Orthorhombic PbMgLa2O5 from first principles

This crystal was built from BaMgLa2O5 (Immm; itself a constructed crystal) by replacing Ba by Pb.

How was it computed?
Structure relaxed by r2SCAN in the program VASP. Also run on that structure: the hybrid HSE06 (VASP). Relaxed separately: PBEsol (VASP) and the machine-learned potential MACE-MPA-0.

Computing times, on virtual CPUs of a shared Intel Xeon server
Method | k-points | One run
r2SCAN (VASP) | 7×7×7 | 2.4 min on 8 CPUs
PBEsol (VASP) | 7×7×7 | 6.7 min on 1 CPU
rSCAN (VASP) | 7×7×7 | 2.3 min on 4 CPUs
TASK (VASP) | 7×7×7 | 9.8 min on 1 CPU
DD-r2SCANH (VASP) | 4×4×4 | 5.5 min on 16 CPUs
HSE06 (VASP) | 4×4×4 | 7.5 min on 16 CPUs
MACE-MPA-0 | n/a | under 1 s on 1 CPU
One run is the wall time to compute the 9-atom cell from scratch, at fixed geometry with those k-points, plus any analysis of its bands, orbitals and charges, which differs between methods. One run of DD-r2SCANH (VASP) leaves out the run for its permittivity.

A machine-learned potential finds that this structure, once disturbed, distorts and gains at least 72 meV per atom. Spin-orbit coupling is left out of the properties listed below, though the crystal holds Pb.

Where are the atoms?
Orthorhombic, Immm (No. 71), with a = 3.870 Å, b = 5.988 Å, c = 11.770 Å
O 2d (0, 1/2, 0), 8l (0, 0.241, 0.3598)
Mg 2c (0, 0, 1/2)
Pb 2a (0, 0, 0)
La 4j (0, 1/2, 0.2042)

La has 7 O at 2.40 to 2.53 Å; Mg has 6 O at 1.93 to 2.19 Å.

What does the calculation predict?
Property | r2SCAN | HSE06 | PBEsol | MACE-MPA-0
Band gap (eV) | 2.03 | 2.83 | 1.64 | n/a
Formation energy (eV/atom) | −2.879 | n/a | −2.689 | −2.753
Volume per atom (Å³) | 15.15 | n/a | 14.91 | 15.42
Bulk modulus (GPa) | n/a | n/a | n/a | 103
Harmonic-mean electron mass (m_e) | 0.468 | n/a | 0.432 | n/a
Harmonic-mean hole mass (m_e) | 0.93 | n/a | 0.90 | n/a

In r2SCAN the gap is indirect; the valence edge is mainly O p. r2SCAN in the program GPAW has no result, as it didn't converge within the allowed steps.

What is known of its stability?
At 0 K, PBEsol finds it unstable, with imaginary vibration at the zone centre (down to 111i cm⁻¹).